Relaxed surfaces of Ca3Mn2O7 (Cmc21)

Miller indices refer to the conventional cell with roughly a = 19.3 Å, b = 5.2 Å, c = 5.2 Å. A slab's termination, or an adsorbate's site, needn't be the most stable one. Unless it was free, the lattice is the bulk crystal's, which may come from another functional.

A (310) slab (18 Ca, 12 Mn and 42 O atoms), relaxed in r2SCAN:
72
Lattice="5.2278 0 0 0 12.4488 0 0 0 29.6675" pbc="T T F"
O 0.136 9.612 7.721
Ca 2.941 9.715 7.724
O 1.823 11.662 7.842
Mn 0.4 11.13 8.703
O 2.734 8.163 9.371
O 0.034 0.4 9.496
Ca 0.338 8.19 9.592
O 3.855 10.628 9.617
Ca 2.819 0.235 9.708
O 1.235 10.357 10.069
O 1.807 2.267 10.208
Mn 2.825 9.538 10.698
Mn 0.419 1.515 10.952
O 0.156 6.378 11.439
O 4.327 8.724 11.383
Ca 2.934 6.597 11.463
O 3.932 0.692 11.772
O 1.706 8.451 11.759
Ca 5.217 10.926 11.943
O 1.306 0.381 12.005
Ca 2.913 2.818 12.1
O 0.156 2.871 12.202
O 2.869 10.732 12.183
Mn 0.192 7.823 12.61
O 2.77 4.868 13.043
Mn 2.831 12.38 13.081
Ca 0.269 4.876 13.293
O 3.883 7.232 13.538
O 0.201 9.443 13.727
O 1.257 6.954 13.86
Ca 2.608 9.214 13.93
Ca 0.288 1.296 13.986
O 2.716 1.575 13.995
O 4.268 11.875 14.15
O 1.643 11.631 14.41
Mn 2.794 6.063 14.532
Mn 0.18 10.727 15.136
O 4.257 5.159 15.257
O 1.654 4.915 15.517
O 0.102 2.766 15.672
Ca 2.902 3.046 15.681
Ca 5.222 7.576 15.738
O 3.87 9.836 15.807
O 2.815 7.347 15.94
O 1.269 9.558 16.13
Ca 2.883 11.914 16.375
Mn 0.217 4.41 16.586
O 0.156 11.922 16.625
Mn 2.806 8.967 17.058
O 2.77 1.471 17.466
O 0.255 6.058 17.485
Ca 0.299 1.523 17.567
O 3.92 3.96 17.662
Ca 2.604 5.864 17.724
O 1.318 3.649 17.896
O 4.32 8.339 17.908
Ca 0.32 10.194 18.205
O 2.77 10.412 18.228
O 1.713 8.066 18.284
Mn 3.033 2.827 18.715
Mn 0.212 7.252 18.97
O 4.421 2.074 19.46
O 3.849 6.434 19.599
Ca 0.205 4.106 19.959
O 1.241 6.162 20.05
Ca 2.952 8.6 20.076
O 2.648 3.942 20.172
O 0.12 8.627 20.297
Mn 3.014 5.66 20.965
O 4.437 5.128 21.826
Ca 0.327 7.075 21.943
O 2.75 7.178 21.947
